Relaxed structures from a DFT study of randomly placed Al vacancies in Re2Al (I4/mmm); 6.2 per 100 lattice sites, or 19% of the Al sites

They can include metastable forms, forms that only their symmetry keeps from distorting, and reference structures, such as a clean host or a free molecule. Many lattices were held, and may come from another functional. Learned potentials proposed many of the starting structures, and made any amorphous part.

A periodic cell (57 Al and 140 Re atoms), relaxed in PBEsol with the lattice free:
197
Lattice="-0.0019 9.0236 -9.1696 15.0204 -0.0012 0.0019 -0.0003 -12.0255 -9.1641" pbc="T T T"
Re 1.527 -1.506 -16.856
Re 10.512 -4.495 -16.753
Re 13.5 -4.516 -16.775
Re 4.507 -1.505 -16.787
Re 10.499 -1.488 -16.779
Re 13.502 -1.497 -16.84
Re 1.526 -4.498 -16.736
Re 4.506 -4.481 -16.661
Re 7.495 -4.479 -16.684
Re 7.509 -1.506 -16.716
Re 0.023 0.051 -15.437
Re 2.971 0.059 -15.447
Re 0.01 -5.974 -15.267
Re 9.031 -6.012 -15.265
Re 12.012 -5.992 -15.286
Re 0 -2.963 -15.336
Re 2.984 -2.959 -15.272
Re 12.04 -2.971 -15.306
Re 5.977 0.04 -15.342
Re 8.997 0.013 -15.261
Re 12.05 0.036 -15.343
Re 2.999 -5.986 -15.208
Re 5.974 -5.989 -15.224
Re 9.032 -2.964 -15.248
Re 5.982 -2.947 -15.199
Al 7.491 -4.486 -13.751
Al 1.479 -1.423 -13.756
Al 4.44 -1.413 -13.761
Al 1.491 1.539 -13.799
Al 4.45 1.542 -13.796
Al 7.479 1.539 -13.769
Al 13.568 1.537 -13.782
Al 4.443 -7.508 -13.699
Al 7.468 -7.502 -13.741
Al 13.572 -7.461 -13.719
Al 1.498 -4.478 -13.695
Al 10.568 -4.48 -13.749
Al 13.557 -4.461 -13.714
Al 10.567 -1.441 -13.749
Al 13.569 -1.445 -13.75
Al 10.555 1.548 -13.748
Re 9.039 -6.015 -12.288
Re 5.972 -2.969 -12.304
Re 9.015 -2.939 -12.287
Re 0.042 -8.991 -12.198
Re 5.973 -9.022 -12.184
Re 5.953 -5.999 -12.211
Re 12.021 -5.997 -12.201
Re 2.973 -2.969 -12.168
Re 12.06 -2.951 -12.151
Re 6.002 0.047 -12.244
Re 8.998 0.041 -12.237
Re 12.051 0.048 -12.171
Re 2.982 0.07 -12.157
Re 2.975 -8.988 -12.125
Re 0.04 -5.995 -12.118
Re 2.978 -6.006 -12.145
Re 0.011 -2.966 -12.101
Re 0.007 0.053 -12.125
Re -0.002 3.008 -12.131
Re 2.987 2.994 -12.14
Re 5.986 3.01 -12.148
Re 9.019 3.023 -12.144
Re 12.05 3.007 -12.131
Re 10.489 -7.564 -10.863
Re 7.529 -7.525 -10.818
Re 13.507 -7.531 -10.773
Re 4.507 -4.478 -10.785
Re 7.519 -4.472 -10.833
Re 10.477 -4.478 -10.788
Re 4.537 -1.464 -10.762
Re 7.495 -1.478 -10.81
Re 4.481 -7.509 -10.673
Re 13.524 -4.528 -10.689
Re 10.486 -1.453 -10.735
Re 1.515 -1.438 -10.667
Re 4.537 1.52 -10.666
Re 7.496 1.509 -10.707
Re 10.502 1.504 -10.68
Re 1.516 4.517 -10.665
Re 4.512 4.505 -10.666
Re 7.475 4.501 -10.66
Re 1.511 -7.497 -10.641
Re 1.533 -4.523 -10.635
Re 13.522 -1.429 -10.643
Re 1.485 1.515 -10.606
Re 13.535 1.509 -10.611
Re 10.53 4.506 -10.632
Re 13.512 4.513 -10.609
Al 11.971 -9.051 -9.25
Al 15 -9.079 -9.251
Al 11.95 -6.059 -9.25
Al 6.038 -9.083 -9.219
Al 9 -9.061 -9.232
Al 6.051 -5.987 -9.243
Al 8.997 -6.03 -9.245
Al 0.009 -2.953 -9.182
Al 6.032 -2.97 -9.205
Al 8.977 -2.964 -9.197
Al 11.961 -2.968 -9.185
Al 3.065 -2.947 -9.187
Al 6.014 9.008 -9.169
Al 3.037 0.025 -9.112
Al 6.033 0.024 -9.124
Al 8.977 0.019 -9.117
Al 11.99 0.047 -9.096
Al 0.007 3.009 -9.064
Al 3.043 3.017 -9.084
Al 8.967 2.987 -9.083
Al 12.001 3.01 -9.065
Al 0.002 6.016 -9.116
Al 3.029 6.03 -9.12
Al 6.002 6.024 -9.11
Al 9.007 6.025 -9.112
Re 1.521 -7.508 -7.889
Re 4.498 -7.536 -7.78
Re 13.511 -7.517 -7.757
Re 13.515 -4.554 -7.758
Re 1.522 -4.547 -7.794
Re 7.528 -7.537 -7.651
Re 4.515 -4.512 -7.693
Re 10.49 -4.526 -7.675
Re 10.487 -7.543 -7.648
Re 7.512 -4.503 -7.643
Re 1.501 -1.469 -7.613
Re 10.486 -1.485 -7.558
Re 13.529 -1.472 -7.639
Re 4.545 -1.492 -7.543
Re 7.495 -1.507 -7.538
Re 1.488 1.49 -7.534
Re 4.54 1.502 -7.53
Re 7.497 1.495 -7.484
Re 10.499 1.503 -7.483
Re 13.519 1.516 -7.491
Re 1.507 4.536 -7.496
Re 4.518 4.522 -7.519
Re 7.484 4.509 -7.529
Re 10.518 4.501 -7.512
Re 13.508 4.524 -7.526
Re 0.024 -6.038 -6.315
Re 2.984 -6.043 -6.308
Re 0.006 -3.074 -6.251
Re 5.975 -6.034 -6.225
Re 9.015 -6.017 -6.151
Re 12.039 -6.025 -6.209
Re 2.987 -3.057 -6.219
Re 12.049 -3.061 -6.208
Re 5.973 -3.055 -6.115
Re 9.02 -3.062 -6.117
Re 3.014 -0.03 -6.1
Re 12.057 -0.031 -6.077
Re 15.011 -0.026 -6.122
Re 2.987 3.012 -6.105
Re 6.005 2.999 -6.083
Re 6.003 -0.013 -6.006
Re 8.979 -0.021 -6.034
Re 0.002 3.018 -6.047
Re 8.998 3.021 -6.033
Re 12.03 3.029 -6.025
Al 1.495 -4.577 -4.635
Al 4.454 -4.567 -4.62
Al 7.495 -4.567 -4.579
Al 10.557 -4.552 -4.575
Al 13.552 -4.565 -4.617
Al 1.508 -1.593 -4.61
Al 7.489 -1.598 -4.565
Al 10.548 -1.61 -4.578
Al 13.549 -1.592 -4.598
Al 1.493 1.508 -4.555
Al 4.469 1.52 -4.555
Al 10.539 1.459 -4.587
Re 8.987 2.978 -3.184
Re 12.042 3.002 -3.157
Re 3.009 -0.055 -3.07
Re 9.005 -0.06 -3.099
Re 12.044 -0.064 -3.071
Re 5.994 -0.024 -3.123
Re 3.018 -3.057 -3.049
Re 5.98 -3.065 -3.046
Re 9.015 -3.071 -2.984
Re 12.036 -3.066 -2.967
Re 15.015 -3.07 -3.012
Re 15.011 -0.048 -3.038
Re 7.519 1.464 -1.676
Re 10.503 1.486 -1.674
Re 13.501 1.49 -1.669
Re 1.516 -1.539 -1.579
Re 4.521 -1.526 -1.618
Re 7.486 -1.517 -1.589
Re 10.511 -1.519 -1.559
Re 1.522 1.462 -1.599
Re 4.493 1.471 -1.599
Re 13.51 -1.544 -1.536
Al 0.003 -0.023 -0.031
Al 3.036 -0.023 -0.017
Al 8.992 0 -0.012
Al 11.991 -0.012 -0.033

A periodic cell (57 Al and 140 Re atoms), relaxed in PBEsol with the lattice free:
197
Lattice="2.9893 -8.9921 9.1818 -13.4964 1.5081 4.6138 -2.9848 -12.0111 -9.2035" pbc="T T T"
Re -3.039 -12.029 -6.361
Re -5.953 -12.013 -6.261
Re -8.914 -12.001 -6.185
Re -3.05 -9.071 -6.196
Al -7.43 -13.569 -4.685
Al -4.472 -13.533 -4.706
Al -1.522 -13.53 -4.694
Al -13.494 -10.493 -4.607
Al -10.469 -10.52 -4.64
Re -5.962 -9.063 -3.323
Re -3.039 -9.058 -3.257
Re -8.954 -12.021 -3.162
Re -5.976 -11.996 -3.212
Re -3.004 -12.019 -3.151
Re -5.943 -5.969 -3.178
Re -3.039 -6.015 -3.218
Re -5.975 -15.041 -3.079
Re -11.981 -12.051 -3.111
Re -15.001 -12.031 -3.135
Re -14.996 -8.977 -3.091
Re -11.995 -8.987 -3.094
Re -8.983 -9.016 -3.126
Re -2.99 -15.007 -3.049
Re -4.496 -7.556 -1.762
Re -7.465 -13.489 -1.656
Re -13.49 -10.54 -1.668
Re -10.472 -10.529 -1.665
Re -7.443 -10.511 -1.728
Re -4.498 -10.507 -1.723
Re -1.507 -10.497 -1.681
Re -1.536 -7.556 -1.73
Re -7.416 -7.536 -1.717
Re -4.451 -4.524 -1.658
Re -7.487 -16.477 -1.57
Re -13.498 -13.528 -1.603
Re -10.458 -13.519 -1.629
Re -4.506 -13.474 -1.633
Re -1.503 -13.468 -1.586
Re -13.471 -7.53 -1.609
Re -10.486 -7.52 -1.602
Re -1.522 -4.57 -1.648
Re -7.453 -4.526 -1.602
Re -4.474 -16.466 -1.504
Re -1.507 -16.465 -1.504
Al -11.987 -12.028 -0.059
Al -8.96 -11.993 -0.067
Al -15.006 -9.08 -0.107
Al -11.982 -9.046 -0.085
Al -8.931 -9.029 -0.094
Al -5.956 -9.023 -0.083
Al -3.01 -9.015 -0.074
Al -14.972 -6.07 -0.05
Al -8.941 -6.065 -0.067
Al -5.941 -6.066 -0.082
Al -3.012 -6.07 -0.093
Al -0.02 -6.09 -0.072
Al 0.004 -17.908 0.043
Al -12 -15.018 0.028
Al -8.988 -14.973 0.004
Al -5.975 -14.951 0.029
Al -5.977 -11.976 -0.042
Al -2.995 -11.968 -0.019
Al -0.011 -11.969 0.025
Al -0.021 -9.018 -0.039
Al -5.956 -3.06 -0.001
Al -8.961 -3.02 0.014
Al -5.969 -17.929 0.065
Al -2.988 -14.953 0.053
Al -0.023 -14.943 0.071
Re -1.557 -19.482 1.425
Re -13.46 -7.536 1.448
Re -10.491 -7.529 1.448
Re -1.545 -1.509 1.375
Re -13.483 -10.523 1.495
Re -10.488 -10.509 1.498
Re -7.487 -10.487 1.533
Re -7.457 -7.525 1.523
Re -10.491 -4.565 1.47
Re -7.467 -4.556 1.528
Re -4.472 -4.556 1.549
Re -1.531 -4.563 1.479
Re -13.483 -4.543 1.485
Re -4.457 -1.514 1.514
Re -4.448 -19.46 1.565
Re -10.532 -16.478 1.633
Re -7.498 -16.462 1.619
Re -13.493 -13.493 1.588
Re -10.501 -13.466 1.559
Re -7.51 -13.459 1.575
Re -4.475 -13.447 1.623
Re -4.488 -10.486 1.577
Re -1.506 -10.481 1.601
Re -4.489 -7.526 1.556
Re -1.515 -7.527 1.564
Re -10.498 -1.496 1.58
Re -7.471 -1.521 1.597
Re -13.504 -16.499 1.681
Re -4.438 -16.47 1.654
Re -1.544 -16.47 1.666
Re -1.502 -13.445 1.683
Re -11.989 -6.051 2.944
Re -2.971 -3.031 2.917
Re -0.025 -3.02 2.907
Re -11.992 -9.005 3
Re -9.016 -8.99 3.022
Re -9.006 -6.041 2.997
Re -0.015 -6.004 3.032
Re -11.993 -3.063 2.98
Re -9.004 -3.069 2.999
Re -5.945 -3.058 3.009
Re -9.006 -0.004 3.042
Re -12.008 -17.974 3.107
Re -9.02 -17.958 3.073
Re -5.969 -18.004 3.05
Re -2.968 -18.047 3.114
Re -11.978 -14.955 3.108
Re -9.039 -14.961 3.07
Re -6.004 -14.946 3.062
Re -11.997 -11.964 3.067
Re -9.019 -11.953 3.072
Re -6.019 -11.948 3.085
Re -2.988 -11.945 3.139
Re -5.998 -8.991 3.081
Re -2.999 -8.984 3.101
Re -0.003 -8.98 3.108
Re -5.971 -6.016 3.058
Re -3.001 -6.005 3.061
Re -12.007 0.009 3.078
Re -0.056 -15.002 3.158
Re -2.969 -14.942 3.161
Re -0.031 -11.939 3.171
Al -7.485 -1.559 4.546
Al -7.532 -16.456 4.584
Al -4.529 -16.474 4.558
Al -7.541 -13.445 4.627
Al -4.518 -13.413 4.628
Al 1.491 -13.429 4.622
Al -7.54 -10.446 4.649
Al -10.518 -7.511 4.614
Al -7.531 -7.491 4.625
Al -10.505 -4.572 4.577
Al -7.499 -4.544 4.583
Al -1.501 -4.506 4.586
Al 1.476 -4.51 4.616
Al -13.501 -1.596 4.562
Al -10.501 -1.571 4.564
Al -10.533 -13.454 4.673
Al -10.531 -10.459 4.663
Al -4.499 -10.44 4.679
Al -1.468 -10.416 4.7
Al -4.469 -7.465 4.664
Al -1.471 -7.484 4.682
Al 1.475 -7.49 4.704
Re -6.021 -14.971 6.135
Re -11.985 -3.066 6.135
Re -5.983 -3.041 6.104
Re -9.025 -14.984 6.179
Re -6.035 -11.966 6.211
Re -2.961 -11.952 6.188
Re -9.027 -11.95 6.245
Re 0.014 -11.929 6.196
Re -6.019 -8.956 6.228
Re -11.999 -6.017 6.203
Re -9.03 -6.008 6.244
Re -5.999 -5.976 6.175
Re -2.971 -5.978 6.239
Re -9.01 -3.044 6.151
Re -12.022 -14.96 6.251
Re -12.026 -11.961 6.312
Re -12.013 -8.968 6.284
Re -9.027 -8.954 6.251
Re -2.959 -8.96 6.302
Re 0.018 -8.965 6.343
Re 0.006 -5.989 6.304
Re -10.474 -13.506 7.711
Re -7.522 -13.519 7.671
Re -7.509 -10.456 7.718
Re -4.502 -10.49 7.679
Re 1.493 -10.499 7.742
Re -7.509 -7.443 7.721
Re -4.514 -7.442 7.699
Re -10.506 -4.512 7.717
Re -7.505 -4.489 7.662
Re -1.449 -10.511 7.761
Re -10.51 -10.43 7.758
Re -10.528 -7.457 7.786
Re -1.466 -7.45 7.785
Re 1.497 -7.494 7.843
Al -9.008 -11.979 9.223
Al -3.011 -8.965 9.245
Al -5.996 -8.958 9.253
Al -9.041 -8.908 9.294
Al -6.035 -5.934 9.258
Re -10.529 -10.447 10.802
Re -4.515 -7.451 10.807
Re -7.535 -7.437 10.807
Re -10.55 -7.449 10.901

A periodic cell (57 Al and 140 Re atoms), relaxed in PBEsol with the lattice free:
197
Lattice="-9.0103 2.9965 -9.2035 1.5045 13.5019 4.605 12.0069 2.999 -9.1961" pbc="T T T"
Re 2.984 8.999 -15.45
Re 2.966 12.017 -15.479
Re -0.001 5.969 -15.411
Re 3.003 5.999 -15.404
Al 1.491 7.472 -13.866
Al 1.476 10.518 -13.888
Al 4.454 4.516 -13.84
Al 4.473 10.493 -13.841
Al 4.466 13.51 -13.826
Al 4.491 19.478 -13.762
Re 2.963 5.981 -12.314
Re 5.982 6.001 -12.268
Re -0.004 9.007 -12.278
Re 2.966 8.989 -12.322
Re 6.018 9.017 -12.301
Re -0.001 12.004 -12.261
Re 2.961 12 -12.297
Re 2.984 15.009 -12.283
Re 6.003 17.998 -12.286
Re -3.01 5.973 -12.212
Re 0.01 5.975 -12.223
Re 6.013 11.972 -12.244
Re 5.988 14.995 -12.234
Re 2.99 17.971 -12.248
Re 4.467 7.502 -10.884
Re 1.512 4.526 -10.75
Re 4.461 4.508 -10.788
Re 7.467 4.498 -10.771
Re -4.5 7.531 -10.799
Re -1.489 7.504 -10.787
Re 1.493 7.487 -10.809
Re 7.467 7.512 -10.768
Re -1.499 10.499 -10.768
Re 1.497 10.484 -10.78
Re 4.463 10.476 -10.825
Re 1.501 13.5 -10.761
Re 4.469 13.486 -10.805
Re 1.505 16.51 -10.756
Re 4.479 16.516 -10.828
Re 7.495 16.521 -10.781
Re -4.511 4.495 -10.681
Re -1.482 4.527 -10.719
Re 7.48 10.477 -10.738
Re -1.512 13.483 -10.749
Re 7.485 13.488 -10.737
Al -3.001 3.018 -9.173
Al 5.946 3.01 -9.219
Al 0.029 3.051 -9.193
Al -5.975 6.025 -9.163
Al -2.979 6.043 -9.182
Al 2.987 6.025 -9.205
Al 5.934 6.006 -9.216
Al 8.948 5.991 -9.204
Al -5.951 9.039 -9.193
Al -3.013 9.004 -9.191
Al 0.02 8.953 -9.194
Al 2.985 8.958 -9.211
Al 5.925 8.966 -9.233
Al -3.045 11.979 -9.183
Al 0.007 11.978 -9.183
Al 2.986 11.971 -9.205
Al 5.937 11.983 -9.231
Al -0.005 15.016 -9.18
Al 2.996 15.04 -9.205
Al 5.947 15.031 -9.227
Al 9.008 15.028 -9.21
Al 0.022 17.991 -9.186
Re 10.515 7.488 -7.771
Re 7.501 10.482 -7.779
Re 10.484 10.533 -7.8
Re 1.521 4.542 -7.652
Re 10.506 4.5 -7.673
Re 7.465 7.504 -7.692
Re 7.488 13.508 -7.727
Re 10.506 13.504 -7.701
Re 7.481 16.514 -7.661
Re -7.495 4.509 -7.649
Re -4.509 4.507 -7.614
Re -1.476 4.541 -7.627
Re 4.463 4.517 -7.616
Re 7.459 4.488 -7.629
Re -7.473 7.484 -7.64
Re -4.501 7.492 -7.562
Re -1.472 7.49 -7.605
Re 1.513 7.489 -7.561
Re 4.468 7.492 -7.562
Re -4.505 10.511 -7.568
Re -1.487 10.474 -7.603
Re 1.509 10.463 -7.589
Re 4.459 10.463 -7.619
Re -4.516 13.495 -7.586
Re -1.507 13.501 -7.618
Re 1.51 13.502 -7.622
Re 4.474 13.501 -7.648
Re -1.508 16.512 -7.576
Re 1.522 16.524 -7.604
Re 4.465 16.522 -7.606
Re 10.538 16.516 -7.601
Re 9.015 9.012 -6.316
Re 8.99 11.991 -6.292
Re -6.024 3.004 -6.204
Re -2.97 3.01 -6.166
Re 0.026 3.002 -6.186
Re 2.981 2.987 -6.199
Re 5.973 2.972 -6.164
Re 9.004 6.019 -6.241
Re 6.027 9.007 -6.192
Re 6.028 11.983 -6.237
Re 11.986 12.001 -6.23
Re 5.991 15.005 -6.192
Re 8.986 14.983 -6.207
Re -6.019 5.973 -6.112
Re -2.992 6 -6.139
Re 0.024 6.001 -6.147
Re 2.982 6.002 -6.065
Re 5.987 6.009 -6.141
Re -5.998 8.984 -6.132
Re -2.99 8.972 -6.132
Re 0.011 8.962 -6.097
Re 2.995 8.96 -6.055
Re -6.003 12.016 -6.121
Re -2.983 11.992 -6.122
Re -0.001 11.991 -6.133
Re 2.998 11.993 -6.136
Re -3.006 14.993 -6.1
Re 0.014 15.004 -6.139
Re 3.015 15.01 -6.123
Re 12.013 14.955 -6.147
Re -5.998 14.977 -6.029
Al 7.524 7.522 -4.65
Al 10.475 10.507 -4.672
Al -4.494 1.525 -4.603
Al -1.453 1.522 -4.558
Al 1.502 1.506 -4.552
Al 4.471 1.487 -4.563
Al -4.484 4.502 -4.589
Al 1.462 4.484 -4.55
Al 4.499 4.473 -4.586
Al 7.521 4.475 -4.62
Al -4.477 10.455 -4.561
Al 1.473 10.48 -4.558
Al 4.548 10.497 -4.618
Al 7.539 10.506 -4.65
Al -4.483 13.482 -4.556
Al -1.484 13.485 -4.562
Al 1.497 13.481 -4.585
Al 4.538 13.491 -4.626
Al 7.504 13.471 -4.641
Al 10.489 13.47 -4.638
Al 10.466 16.476 -4.602
Al -1.471 4.507 -4.544
Al -1.502 7.473 -4.531
Al -1.494 10.465 -4.541
Re 2.999 6.026 -3.104
Re 6.018 6.024 -3.078
Re 3.028 8.983 -3.083
Re 6.02 8.992 -3.085
Re 3.031 15.008 -3.1
Re 5.989 15.004 -3.086
Re 8.98 14.979 -3.052
Re -2.979 3.009 -2.981
Re 2.992 2.971 -2.975
Re -3.013 8.964 -2.951
Re 0.001 8.963 -2.966
Re -2.984 11.982 -2.986
Re 0.015 11.985 -2.97
Re 3.027 12.004 -3.044
Re 6.013 11.99 -3.04
Re 8.998 12.004 -3.031
Re -2.998 15.027 -3.041
Re 0.024 15.005 -3.047
Re 0.008 2.992 -2.906
Re -2.995 6.005 -2.947
Re -0.002 6.02 -2.922
Re 1.582 7.522 -1.581
Re 4.511 7.514 -1.627
Re 1.576 10.479 -1.562
Re 4.502 10.471 -1.572
Re 1.549 13.528 -1.551
Re 4.505 13.516 -1.56
Re -1.497 1.505 -1.471
Re -1.507 4.511 -1.456
Re 1.548 4.515 -1.532
Re -1.503 10.471 -1.503
Re -1.481 13.533 -1.539
Re 7.481 13.51 -1.543
Re 1.511 1.513 -1.406
Re -1.529 7.512 -1.441
Al 0.086 6.01 0.001
Al 0.107 9.025 0.002
Al 0.072 12.024 0.021
Al 3.036 11.997 0.038
Al 5.973 12.01 0.038
Re 1.573 7.531 1.58
Re 1.562 10.516 1.622
Re 1.54 13.513 1.667
Re 4.482 13.507 1.695
